Relaxed structures from a DFT study of S substituting for Si at the coincidence interface of tetragonal MoSi2(110) with N-terminated TiN(111)

They can include metastable forms and reference structures, such as a clean host or a free molecule. Learned potentials proposed many of the starting structures, and made any amorphous part.

A periodic cell (Mo26N36SSi51Ti27), relaxed in r2SCAN with the first 30 atoms held:
141
Lattice="9.0347 0 0 4.4959 7.8367 0 1.022 0.5919 23.6454" pbc="T T T"
Ti 1.481 0.875 19.153
Ti 4.508 0.895 19.246
Ti 7.517 0.874 19.198
Ti 2.994 3.488 19.2
Ti 5.972 3.499 19.177
Ti 9.009 3.476 19.153
Ti 4.486 6.066 19.177
Ti 10.533 6.091 19.246
Ti 7.482 6.087 19.255
N 4.514 2.606 20.216
N 9.011 5.101 20.225
N 6.029 5.245 20.211
N 12.02 5.245 20.216
N 7.388 7.903 20.225
N 10.524 2.616 20.314
N 10.594 7.89 20.313
N 7.52 2.629 20.369
N 13.536 7.84 20.369
Mo 9.047 1.76 21.849
Si 6.799 3.035 22.034
Si 11.227 3.023 22.005
Si 9.047 4.551 21.963
Si 13.53 7.013 22.034
Si 6.929 8.209 21.963
Si 11.17 8.223 22.036
Mo 4.515 1.828 22.251
Mo 6.718 5.645 22.257
Mo 11.346 5.633 22.251
Si 4.536 4.381 22.397
Si 8.975 6.952 22.472
Si 6.911 0.524 0.714
Si 9.099 1.791 0.658
Si 2.356 0.535 0.77
Si 4.618 1.802 0.774
Mo 2.339 3.108 0.823
Mo 6.877 3.104 0.753
Si 4.633 4.437 0.824
Si 9.15 4.403 0.77
Si 11.375 5.735 0.774
Mo 4.593 7.046 0.753
Mo 9.142 7.049 0.821
Si 6.836 5.713 0.862
Mo 8.01 1.16 3.032
Si 5.768 2.469 3.019
Si 10.267 2.467 3.04
Si 3.455 3.755 3.042
Si 7.989 3.753 3.027
Si 8.013 6.395 3.045
Si 12.526 6.4 3.019
Si 5.71 7.688 3.028
Mo 3.492 1.154 3.05
Mo 5.734 5.075 3.056
Mo 10.252 5.081 3.051
Si 10.247 7.689 3.051
Si 2.37 0.513 5.304
Si 6.907 0.521 5.293
Si 4.604 1.806 5.3
Si 9.125 1.806 5.297
Mo 2.349 3.114 5.307
Mo 6.882 3.103 5.315
Si 4.617 4.428 5.309
Si 9.138 4.426 5.304
Si 6.853 5.723 5.301
Si 11.371 5.72 5.3
Mo 9.122 7.037 5.294
Mo 4.595 7.051 5.315
Mo 3.477 1.164 7.546
Mo 5.735 5.075 7.539
Mo 10.254 5.063 7.546
Si 8.002 6.388 7.55
Si 10.241 7.685 7.484
Si 5.732 2.482 7.577
Si 10.258 2.462 7.604
Si 3.458 3.756 7.585
Si 7.992 3.775 7.597
Si 12.519 6.363 7.577
Si 5.731 7.68 7.597
Mo 7.988 1.147 7.694
Mo 9.195 7.079 9.675
Si 4.561 1.824 9.837
Mo 2.377 3.13 9.829
Mo 6.823 3.164 9.804
Si 4.62 4.43 9.763
Si 6.891 5.745 9.769
Si 11.366 5.675 9.837
Mo 4.619 6.97 9.804
Si 2.482 0.416 9.859
S 6.976 0.562 9.94
Si 9.195 1.846 9.943
Si 9.109 4.572 9.859
Mo 1.394 0.937 12
Mo 9.02 3.369 12.001
Si 3.061 3.526 12.142
Si 6.044 3.511 12.142
Si 4.533 6.121 12.142
Si 9.122 7.037 12.105
N 4.535 2.821 12.97
N 5.874 5.155 12.998
N 12.218 5.156 12.97
N 7.347 2.718 13.107
N 10.738 2.74 13.098
N 9.044 5.362 13.055
N 13.528 7.646 13.108
N 7.631 7.802 13.055
N 10.392 7.772 13.198
Ti 9.024 1.747 14.119
Ti 6.011 1.657 14.239
Ti 11.943 7.014 14.239
Ti 3.046 1.679 14.295
Ti 7.599 4.425 14.271
Ti 10.487 4.431 14.296
Ti 6.101 7.016 14.27
Ti 4.516 4.369 14.471
Ti 8.977 6.951 14.51
N 7.523 0.877 15.435
N 1.497 0.882 15.461
N 4.515 0.904 15.539
N 3.005 3.494 15.518
N 6.013 3.492 15.521
N 9.024 3.485 15.461
N 4.5 6.103 15.521
N 10.546 6.092 15.54
N 7.482 6.087 15.567
Ti 7.501 2.609 16.673
Ti 10.539 2.624 16.659
Ti 6.035 5.249 16.726
Ti 10.494 7.831 16.746
Ti 13.509 7.834 16.673
Ti 4.503 2.615 16.751
Ti 9.02 5.246 16.753
Ti 12.023 5.231 16.752
Ti 7.518 7.84 16.753
N 6.035 1.745 17.945
N 9.01 1.739 17.926
N 2.987 1.751 17.938
N 7.517 4.339 17.931
N 10.52 4.345 17.938
N 5.984 6.987 17.931
N 12.031 6.992 17.945
N 4.497 4.358 17.963
N 9.01 6.971 18.002

A periodic cell (Mo26N36SSi51Ti27), relaxed in r2SCAN with the first 30 atoms held:
141
Lattice="9.0347 0 0 4.4959 7.8367 0 1.022 0.5919 23.6454" pbc="T T T"
Ti 1.481 0.875 19.153
Ti 4.508 0.895 19.246
Ti 7.517 0.874 19.198
Ti 2.994 3.488 19.2
Ti 5.972 3.499 19.177
Ti 9.009 3.476 19.153
Ti 4.486 6.066 19.177
Ti 10.533 6.091 19.246
Ti 7.482 6.087 19.255
N 4.514 2.606 20.216
N 9.011 5.101 20.225
N 6.029 5.245 20.211
N 12.02 5.245 20.216
N 7.388 7.903 20.225
N 10.524 2.616 20.314
N 10.594 7.89 20.313
N 7.52 2.629 20.369
N 13.536 7.84 20.369
Mo 9.047 1.76 21.849
Si 6.799 3.035 22.034
Si 11.227 3.023 22.005
Si 9.047 4.551 21.963
Si 13.53 7.013 22.034
Si 6.929 8.209 21.963
Si 11.17 8.223 22.036
Mo 4.515 1.828 22.251
Mo 6.718 5.645 22.257
Mo 11.346 5.633 22.251
Si 4.536 4.381 22.397
Si 8.975 6.952 22.472
Si 6.913 0.525 0.714
Si 9.101 1.793 0.658
Mo 6.878 3.106 0.75
Mo 4.594 7.049 0.749
Si 2.356 0.536 0.77
Si 4.619 1.804 0.772
Mo 2.34 3.11 0.822
Si 4.633 4.438 0.824
Si 9.15 4.405 0.77
Si 11.376 5.737 0.772
Mo 9.143 7.05 0.819
Si 6.837 5.715 0.862
Mo 3.493 1.157 3.047
Mo 8.011 1.162 3.031
Si 5.77 2.472 3.016
Si 10.269 2.47 3.039
Si 3.456 3.757 3.041
Si 7.989 3.756 3.026
Mo 10.254 5.082 3.047
Si 8.017 6.398 3.05
Si 12.528 6.402 3.015
Si 5.711 7.69 3.026
Si 10.251 7.692 3.043
Mo 5.736 5.077 3.051
Si 2.375 0.518 5.297
Si 6.905 0.521 5.295
Si 4.61 1.809 5.297
Si 9.123 1.806 5.308
Mo 2.354 3.119 5.307
Mo 6.868 3.127 5.308
Si 4.612 4.426 5.295
Si 9.144 4.431 5.297
Si 6.847 5.721 5.304
Si 11.375 5.727 5.297
Mo 4.608 7.029 5.308
Mo 9.132 7.044 5.287
Mo 3.488 1.165 7.54
Mo 10.258 5.074 7.541
Si 8.018 6.399 7.479
Mo 8.019 1.167 7.581
Si 5.752 2.475 7.581
Si 10.256 2.462 7.611
Si 3.458 3.758 7.598
Si 8.013 3.757 7.573
Mo 5.769 5.096 7.623
Si 12.522 6.386 7.581
Si 5.723 7.709 7.573
Si 10.267 7.702 7.553
Mo 9.11 7.032 9.666
Si 2.456 0.515 9.837
Si 6.865 0.498 9.849
Si 4.633 1.757 9.821
Mo 2.352 3.117 9.833
Mo 6.818 3.19 9.793
Si 9.181 4.502 9.838
S 6.843 5.718 9.772
Si 11.341 5.773 9.822
Mo 4.636 6.955 9.793
Si 4.519 4.372 9.869
Si 9.013 1.743 9.996
Mo 1.379 0.949 11.998
Mo 9.024 3.351 12
Si 3.075 3.534 12.136
Si 6.023 3.507 12.142
Si 4.518 6.104 12.142
Si 9.097 7.024 12.108
N 4.528 2.812 12.976
N 5.87 5.153 13.007
N 12.207 5.154 12.977
N 7.346 2.722 13.111
N 10.739 2.741 13.099
N 9.035 5.359 13.071
N 13.53 7.643 13.111
N 7.623 7.798 13.07
N 10.384 7.768 13.187
Ti 9.013 1.74 14.124
Ti 6.009 1.655 14.232
Ti 11.94 7.015 14.232
Ti 3.036 1.678 14.29
Ti 7.585 4.432 14.276
Ti 10.479 4.422 14.29
Ti 6.098 7 14.275
Ti 4.514 4.368 14.475
Ti 8.975 6.949 14.516
N 7.515 0.873 15.437
N 1.493 0.88 15.462
N 4.512 0.905 15.538
N 3.003 3.493 15.521
N 6.009 3.49 15.523
N 9.02 3.483 15.463
N 4.496 6.101 15.523
N 10.545 6.089 15.539
N 7.48 6.086 15.572
Ti 7.498 2.609 16.673
Ti 10.539 2.624 16.662
Ti 6.033 5.248 16.727
Ti 13.508 7.832 16.673
Ti 4.502 2.611 16.75
Ti 9.016 5.244 16.752
Ti 12.018 5.232 16.751
Ti 7.514 7.837 16.752
Ti 10.492 7.83 16.751
N 6.033 1.744 17.946
N 9.009 1.738 17.926
N 2.985 1.751 17.938
N 7.515 4.338 17.933
N 10.518 4.344 17.938
N 5.982 6.986 17.932
N 12.029 6.991 17.945
N 4.496 4.358 17.963
N 9.01 6.971 18.003

A periodic cell (Mo26N36SSi51Ti27), relaxed in r2SCAN with the first 30 atoms held:
141
Lattice="9.0347 0 0 4.4959 7.8367 0 1.022 0.5919 23.6454" pbc="T T T"
Ti 1.481 0.875 19.153
Ti 4.508 0.895 19.246
Ti 7.517 0.874 19.198
Ti 2.994 3.488 19.2
Ti 5.972 3.499 19.177
Ti 9.009 3.476 19.153
Ti 4.486 6.066 19.177
Ti 10.533 6.091 19.246
Ti 7.482 6.087 19.255
N 4.514 2.606 20.216
N 9.011 5.101 20.225
N 6.029 5.245 20.211
N 12.02 5.245 20.216
N 7.388 7.903 20.225
N 10.524 2.616 20.314
N 10.594 7.89 20.313
N 7.52 2.629 20.369
N 13.536 7.84 20.369
Mo 9.047 1.76 21.849
Si 6.799 3.035 22.034
Si 11.227 3.023 22.005
Si 9.047 4.551 21.963
Si 13.53 7.013 22.034
Si 6.929 8.209 21.963
Si 11.17 8.223 22.036
Mo 4.515 1.828 22.251
Mo 6.718 5.645 22.257
Mo 11.346 5.633 22.251
Si 4.536 4.381 22.397
Si 8.975 6.952 22.472
Si 6.913 0.522 0.717
Si 9.102 1.79 0.658
Mo 6.879 3.103 0.749
Mo 4.596 7.046 0.749
Si 2.358 0.534 0.771
Si 4.62 1.801 0.772
Mo 2.342 3.108 0.823
Si 4.634 4.435 0.824
Si 9.152 4.402 0.769
Si 11.377 5.734 0.773
Mo 9.144 7.047 0.821
Si 6.839 5.712 0.863
Mo 8.013 1.156 3.027
Si 5.771 2.468 3.02
Si 10.269 2.465 3.039
Si 3.459 3.752 3.042
Si 7.994 3.751 3.023
Mo 5.737 5.073 3.048
Si 8.018 6.393 3.049
Si 12.53 6.397 3.017
Si 5.712 7.685 3.026
Si 10.251 7.687 3.049
Mo 3.495 1.151 3.051
Mo 10.256 5.079 3.053
Si 2.371 0.508 5.289
Si 6.91 0.517 5.292
Si 4.605 1.802 5.304
Si 9.128 1.803 5.312
Mo 2.358 3.102 5.31
Mo 6.882 3.113 5.293
Si 4.62 4.423 5.305
Si 9.144 4.422 5.304
Si 6.856 5.715 5.299
Si 11.376 5.717 5.299
Mo 4.607 7.034 5.305
Mo 9.122 7.043 5.306
Si 5.775 2.477 7.522
Mo 5.734 5.064 7.54
Si 8.001 6.376 7.532
Si 10.295 7.682 7.531
Mo 3.522 1.176 7.615
Mo 8.029 1.164 7.582
Si 10.261 2.458 7.622
Si 3.46 3.769 7.584
Si 7.998 3.762 7.6
Mo 10.254 5.063 7.552
Si 12.523 6.375 7.579
Si 5.731 7.678 7.58
Mo 9.142 7.077 9.664
Si 2.367 0.345 9.829
S 4.564 1.724 9.84
Mo 2.377 3.119 9.829
Mo 6.8 3.135 9.801
Si 4.59 4.469 9.835
Si 9.1 4.529 9.842
Si 6.884 5.697 9.763
Si 11.34 5.726 9.812
Mo 4.625 6.96 9.799
Si 6.94 0.431 9.874
Si 9.029 1.751 10.007
Mo 1.399 0.938 12.005
Mo 9.01 3.36 12.008
Si 6.023 3.52 12.136
Si 3.067 3.562 12.14
Si 4.529 6.134 12.139
Si 9.113 6.991 12.114
N 4.523 2.823 12.975
N 5.869 5.161 13.003
N 12.21 5.174 12.973
N 7.338 2.721 13.113
N 10.736 2.747 13.089
N 9.037 5.355 13.053
N 13.528 7.654 13.12
N 7.628 7.79 13.059
N 10.383 7.763 13.191
Ti 9.015 1.742 14.119
Ti 6.006 1.659 14.234
Ti 11.935 7.015 14.238
Ti 3.039 1.687 14.28
Ti 7.591 4.425 14.269
Ti 10.484 4.421 14.299
Ti 6.099 7.012 14.273
Ti 4.513 4.37 14.471
Ti 8.969 6.958 14.516
N 7.516 0.878 15.435
N 1.493 0.884 15.461
N 4.51 0.907 15.538
N 3.002 3.495 15.519
N 6.008 3.493 15.522
N 9.02 3.485 15.463
N 4.496 6.103 15.523
N 10.541 6.091 15.54
N 7.479 6.086 15.571
Ti 4.498 2.612 16.747
Ti 7.497 2.609 16.671
Ti 10.537 2.624 16.659
Ti 6.034 5.249 16.726
Ti 10.494 7.831 16.75
Ti 13.505 7.833 16.674
Ti 9.018 5.247 16.756
Ti 12.019 5.233 16.753
Ti 7.514 7.84 16.754
N 6.031 1.746 17.945
N 9.008 1.739 17.926
N 2.985 1.752 17.939
N 7.515 4.34 17.932
N 10.518 4.345 17.939
N 5.983 6.987 17.932
N 12.029 6.991 17.946
N 4.496 4.358 17.963
N 9.008 6.972 18.002

A periodic cell (Mo26N36SSi51Ti27), relaxed in r2SCAN with the first 30 atoms held:
141
Lattice="9.0347 0 0 4.4959 7.8367 0 1.022 0.5919 23.6454" pbc="T T T"
Ti 1.481 0.875 19.153
Ti 4.508 0.895 19.246
Ti 7.517 0.874 19.198
Ti 2.994 3.488 19.2
Ti 5.972 3.499 19.177
Ti 9.009 3.476 19.153
Ti 4.486 6.066 19.177
Ti 10.533 6.091 19.246
Ti 7.482 6.087 19.255
N 4.514 2.606 20.216
N 9.011 5.101 20.225
N 6.029 5.245 20.211
N 12.02 5.245 20.216
N 7.388 7.903 20.225
N 10.524 2.616 20.314
N 10.594 7.89 20.313
N 7.52 2.629 20.369
N 13.536 7.84 20.369
Mo 9.047 1.76 21.849
Si 6.799 3.035 22.034
Si 11.227 3.023 22.005
Si 9.047 4.551 21.963
Si 13.53 7.013 22.034
Si 6.929 8.209 21.963
Si 11.17 8.223 22.036
Mo 4.515 1.828 22.251
Mo 6.718 5.645 22.257
Mo 11.346 5.633 22.251
Si 4.536 4.381 22.397
Si 8.975 6.952 22.472
Si 6.906 0.524 0.716
Si 9.095 1.791 0.657
Mo 6.872 3.104 0.75
Mo 4.589 7.047 0.749
Si 2.351 0.535 0.768
Si 4.613 1.802 0.773
Mo 2.335 3.108 0.821
Si 4.628 4.436 0.822
Si 9.146 4.403 0.769
Si 11.37 5.734 0.772
Mo 9.137 7.049 0.821
Si 6.833 5.713 0.861
Mo 8 1.16 3.027
Si 5.76 2.47 3.018
Si 10.258 2.467 3.038
Si 3.446 3.754 3.039
Si 7.98 3.752 3.026
Mo 5.726 5.074 3.048
Si 8.007 6.396 3.048
Si 12.516 6.398 3.01
Si 5.7 7.688 3.024
Si 10.239 7.689 3.048
Mo 3.484 1.154 3.051
Mo 10.243 5.08 3.05
Si 2.365 0.518 5.294
Si 6.889 0.516 5.293
Si 4.594 1.805 5.301
Si 9.107 1.803 5.306
Mo 2.339 3.112 5.308
Mo 6.861 3.112 5.309
Si 4.6 4.425 5.302
Si 9.128 4.427 5.301
Si 6.837 5.718 5.29
Si 11.357 5.721 5.299
Mo 4.584 7.035 5.293
Mo 9.111 7.041 5.301
Mo 5.711 5.077 7.538
Si 7.979 6.37 7.514
Si 5.691 7.673 7.502
Mo 3.446 1.15 7.584
Mo 8.009 1.156 7.594
Si 5.731 2.472 7.576
Si 10.239 2.475 7.6
Si 3.437 3.749 7.59
Si 7.981 3.771 7.59
Mo 10.239 5.078 7.561
Si 12.503 6.378 7.578
Si 10.245 7.697 7.552
Mo 9.076 7.077 9.678
Si 4.668 1.822 9.835
Mo 2.37 3.118 9.839
Mo 6.811 3.163 9.796
Si 4.581 4.433 9.781
Si 6.868 5.662 9.761
Si 11.341 5.746 9.823
Mo 4.652 6.983 9.802
S 2.453 0.404 9.893
Si 6.86 0.486 9.856
Si 9.11 4.547 9.865
Si 8.938 1.773 10.016
Mo 1.418 0.936 11.924
Mo 9.045 3.339 12.013
Si 3.077 3.528 12.141
Si 6.058 3.511 12.141
Si 4.551 6.142 12.139
Si 9.115 7.013 12.124
N 4.548 2.823 12.971
N 5.885 5.161 13.001
N 12.23 5.163 12.962
N 7.36 2.722 13.12
N 10.753 2.723 13.106
N 9.044 5.367 13.064
N 13.555 7.666 13.117
N 7.633 7.805 13.053
N 10.394 7.767 13.192
Ti 9.032 1.748 14.147
Ti 6.016 1.657 14.238
Ti 11.953 7.02 14.235
Ti 3.056 1.686 14.295
Ti 7.603 4.432 14.274
Ti 10.49 4.419 14.283
Ti 6.117 7.013 14.268
Ti 4.524 4.373 14.469
Ti 8.992 6.95 14.531
N 7.527 0.877 15.439
N 1.504 0.884 15.458
N 4.522 0.909 15.54
N 3.011 3.496 15.517
N 6.018 3.494 15.523
N 9.032 3.486 15.467
N 4.508 6.106 15.519
N 10.559 6.088 15.539
N 7.486 6.088 15.568
Ti 7.503 2.609 16.674
Ti 10.55 2.626 16.664
Ti 6.041 5.25 16.727
Ti 12.024 5.231 16.749
Ti 10.501 7.837 16.75
Ti 13.515 7.83 16.676
Ti 4.511 2.613 16.751
Ti 9.023 5.247 16.752
Ti 7.523 7.84 16.75
N 6.038 1.746 17.948
N 9.014 1.74 17.926
N 2.99 1.753 17.94
N 7.52 4.339 17.933
N 10.523 4.346 17.939
N 5.988 6.987 17.932
N 12.034 6.991 17.945
N 4.499 4.359 17.963
N 9.015 6.971 18.003

A periodic cell (Mo26N36SSi51Ti27), relaxed in r2SCAN with the first 30 atoms held:
141
Lattice="9.0347 0 0 4.4959 7.8367 0 1.022 0.5919 23.6454" pbc="T T T"
Ti 1.481 0.875 19.153
Ti 4.508 0.895 19.246
Ti 7.517 0.874 19.198
Ti 2.994 3.488 19.2
Ti 5.972 3.499 19.177
Ti 9.009 3.476 19.153
Ti 4.486 6.066 19.177
Ti 10.533 6.091 19.246
Ti 7.482 6.087 19.255
N 4.514 2.606 20.216
N 9.011 5.101 20.225
N 6.029 5.245 20.211
N 12.02 5.245 20.216
N 7.388 7.903 20.225
N 10.524 2.616 20.314
N 10.594 7.89 20.313
N 7.52 2.629 20.369
N 13.536 7.84 20.369
Mo 9.047 1.76 21.849
Si 6.799 3.035 22.034
Si 11.227 3.023 22.005
Si 9.047 4.551 21.963
Si 13.53 7.013 22.034
Si 6.929 8.209 21.963
Si 11.17 8.223 22.036
Mo 4.515 1.828 22.251
Mo 6.718 5.645 22.257
Mo 11.346 5.633 22.251
Si 4.536 4.381 22.397
Si 8.975 6.952 22.472
Si 6.911 0.523 0.714
Si 9.099 1.791 0.655
Mo 6.877 3.104 0.749
Mo 4.593 7.047 0.75
Si 2.356 0.534 0.769
Si 4.618 1.802 0.772
Mo 2.339 3.108 0.82
Si 4.632 4.436 0.821
Si 9.15 4.403 0.768
Si 11.375 5.735 0.772
Mo 9.142 7.048 0.819
Si 6.837 5.714 0.862
Mo 3.493 1.152 3.045
Mo 8.009 1.159 3.029
Si 5.767 2.47 3.014
Si 10.264 2.466 3.032
Si 3.455 3.755 3.041
Si 7.99 3.752 3.023
Mo 5.735 5.075 3.049
Mo 10.251 5.082 3.046
Si 8.016 6.396 3.046
Si 12.526 6.399 3.014
Si 5.71 7.689 3.023
Si 10.248 7.689 3.046
Si 2.369 0.516 5.302
Si 6.903 0.519 5.289
Si 4.602 1.805 5.29
Si 9.123 1.804 5.308
Mo 2.346 3.112 5.289
Mo 6.873 3.12 5.306
Si 4.62 4.429 5.305
Si 9.14 4.424 5.302
Si 6.856 5.724 5.283
Si 11.37 5.72 5.29
Mo 4.606 7.034 5.306
Mo 9.124 7.038 5.3
Mo 3.479 1.168 7.546
Si 3.439 3.745 7.513
Mo 10.259 5.062 7.546
Si 7.993 6.383 7.529
Si 10.264 7.698 7.542
Mo 8.025 1.169 7.594
Si 5.749 2.446 7.558
Si 10.258 2.462 7.629
Si 7.996 3.769 7.585
Mo 5.702 5.056 7.58
Si 12.496 6.395 7.557
Si 5.727 7.686 7.585
S 4.633 4.437 9.746
Mo 9.145 7.05 9.669
Si 2.45 0.444 9.835
Si 6.884 0.508 9.839
Mo 2.413 3.151 9.831
Mo 6.778 3.192 9.79
Si 9.118 4.531 9.835
Si 6.953 5.78 9.798
Mo 4.621 6.917 9.79
Si 4.623 1.716 9.872
Si 11.303 5.782 9.873
Si 9.037 1.756 9.996
Mo 1.387 0.948 11.993
Mo 9.028 3.356 11.994
Si 9.108 7.029 12.102
Si 3.053 3.521 12.154
Si 6.057 3.486 12.164
Si 4.518 6.144 12.164
N 4.534 2.819 12.976
N 5.865 5.15 12.989
N 12.216 5.154 12.977
N 7.356 2.711 13.124
N 10.735 2.738 13.108
N 9.039 5.36 13.057
N 13.526 7.657 13.124
N 7.627 7.799 13.057
N 10.387 7.769 13.192
Ti 9.018 1.743 14.125
Ti 6.004 1.648 14.25
Ti 3.045 1.679 14.296
Ti 7.599 4.429 14.271
Ti 10.486 4.429 14.297
Ti 6.104 7.013 14.271
Ti 11.933 7.013 14.25
Ti 4.515 4.368 14.474
Ti 8.973 6.947 14.508
N 7.521 0.876 15.441
N 1.495 0.881 15.462
N 4.513 0.902 15.542
N 3.005 3.494 15.524
N 6.011 3.492 15.524
N 9.023 3.482 15.462
N 4.499 6.101 15.524
N 10.543 6.09 15.543
N 7.48 6.086 15.569
Ti 7.498 2.609 16.675
Ti 10.539 2.624 16.662
Ti 6.033 5.248 16.728
Ti 10.494 7.831 16.749
Ti 13.508 7.832 16.675
Ti 4.503 2.615 16.754
Ti 9.02 5.245 16.752
Ti 12.022 5.23 16.755
Ti 7.517 7.84 16.752
N 6.033 1.745 17.947
N 9.01 1.739 17.927
N 2.986 1.75 17.939
N 7.517 4.34 17.932
N 10.519 4.344 17.939
N 5.985 6.987 17.932
N 12.03 6.991 17.946
N 4.497 4.358 17.964
N 9.009 6.971 18.003

A periodic cell (Mo26N36SSi51Ti27), relaxed in r2SCAN with the first 30 atoms held:
141
Lattice="9.0347 0 0 4.4959 7.8367 0 1.022 0.5919 23.6454" pbc="T T T"
Ti 1.481 0.875 19.153
Ti 4.508 0.895 19.246
Ti 7.517 0.874 19.198
Ti 2.994 3.488 19.2
Ti 5.972 3.499 19.177
Ti 9.009 3.476 19.153
Ti 4.486 6.066 19.177
Ti 10.533 6.091 19.246
Ti 7.482 6.087 19.255
N 4.514 2.606 20.216
N 9.011 5.101 20.225
N 6.029 5.245 20.211
N 12.02 5.245 20.216
N 7.388 7.903 20.225
N 10.524 2.616 20.314
N 10.594 7.89 20.313
N 7.52 2.629 20.369
N 13.536 7.84 20.369
Mo 9.047 1.76 21.849
Si 6.799 3.035 22.034
Si 11.227 3.023 22.005
Si 9.047 4.551 21.963
Si 13.53 7.013 22.034
Si 6.929 8.209 21.963
Si 11.17 8.223 22.036
Mo 4.515 1.828 22.251
Mo 6.718 5.645 22.257
Mo 11.346 5.633 22.251
Si 4.536 4.381 22.397
Si 8.975 6.952 22.472
Si 6.908 0.521 0.709
Si 9.098 1.79 0.655
Mo 6.875 3.103 0.741
Mo 4.592 7.046 0.741
Si 2.353 0.533 0.766
Si 4.617 1.801 0.772
Mo 2.336 3.107 0.814
Si 4.631 4.436 0.82
Si 9.147 4.402 0.766
Si 11.373 5.735 0.772
Mo 9.14 7.048 0.814
Si 6.836 5.713 0.86
Mo 3.488 1.151 3.038
Mo 8.003 1.156 3.013
Si 5.762 2.467 3.012
Si 10.262 2.465 3.028
Si 3.453 3.753 3.029
Si 7.984 3.751 3.021
Mo 5.73 5.072 3.037
Mo 10.248 5.079 3.038
Si 8.009 6.392 3.043
Si 12.521 6.396 3.012
Si 5.706 7.685 3.021
Si 10.243 7.686 3.044
Si 2.362 0.506 5.297
Si 6.895 0.514 5.296
Si 4.596 1.803 5.289
Si 9.11 1.797 5.272
Mo 2.342 3.11 5.287
Mo 6.859 3.121 5.283
Si 4.608 4.422 5.301
Si 9.128 4.423 5.297
Si 6.839 5.715 5.291
Si 11.365 5.716 5.289
Mo 4.599 7.023 5.283
Mo 9.112 7.031 5.287
Mo 7.978 1.142 7.497
Mo 3.465 1.166 7.55
Si 10.257 2.462 7.508
Mo 5.717 5.065 7.55
Si 7.982 6.377 7.514
Si 10.25 7.69 7.514
Si 5.746 2.466 7.564
Si 3.444 3.749 7.595
Si 7.992 3.745 7.589
Mo 10.249 5.052 7.55
Si 12.512 6.384 7.564
Si 5.704 7.695 7.589
Si 6.871 5.734 9.743
Mo 9.138 7.047 9.654
Si 6.835 0.48 9.773
Si 4.609 1.777 9.825
Mo 6.843 3.146 9.808
Si 4.598 4.417 9.787
Si 11.348 5.741 9.825
Mo 4.612 6.997 9.808
Si 2.493 0.399 9.857
Mo 2.349 3.114 9.855
Si 9.1 4.591 9.857
S 9.04 1.756 10.259
Mo 1.443 0.941 12.058
Mo 9.049 3.409 12.059
Si 3.067 3.53 12.144
Si 6.055 3.502 12.143
Si 4.531 6.135 12.143
Si 9.136 7.046 12.09
N 4.542 2.824 12.973
N 5.88 5.159 13.001
N 12.224 5.16 12.973
N 7.36 2.713 13.128
N 10.751 2.747 13.133
N 9.054 5.371 13.055
N 13.53 7.66 13.129
N 7.643 7.807 13.055
N 10.399 7.776 13.191
Ti 6.012 1.657 14.246
Ti 9.021 1.744 14.153
Ti 11.945 7.015 14.246
Ti 3.054 1.689 14.308
Ti 7.604 4.427 14.263
Ti 10.498 4.433 14.308
Ti 6.105 7.019 14.262
Ti 4.523 4.373 14.474
Ti 8.973 6.948 14.494
N 7.526 0.879 15.443
N 1.501 0.883 15.471
N 4.519 0.901 15.543
N 3.012 3.498 15.53
N 6.016 3.495 15.526
N 9.027 3.488 15.471
N 4.504 6.104 15.526
N 10.546 6.097 15.543
N 7.484 6.089 15.57
Ti 7.498 2.613 16.681
Ti 10.543 2.626 16.668
Ti 6.037 5.25 16.728
Ti 10.499 7.834 16.747
Ti 13.511 7.83 16.681
Ti 4.507 2.617 16.758
Ti 9.026 5.247 16.756
Ti 12.025 5.233 16.759
Ti 7.521 7.844 16.756
N 6.035 1.746 17.948
N 9.012 1.74 17.93
N 2.989 1.751 17.942
N 7.519 4.342 17.933
N 10.521 4.347 17.942
N 5.987 6.988 17.932
N 12.031 6.991 17.948
N 4.5 4.36 17.965
N 9.011 6.972 18.002
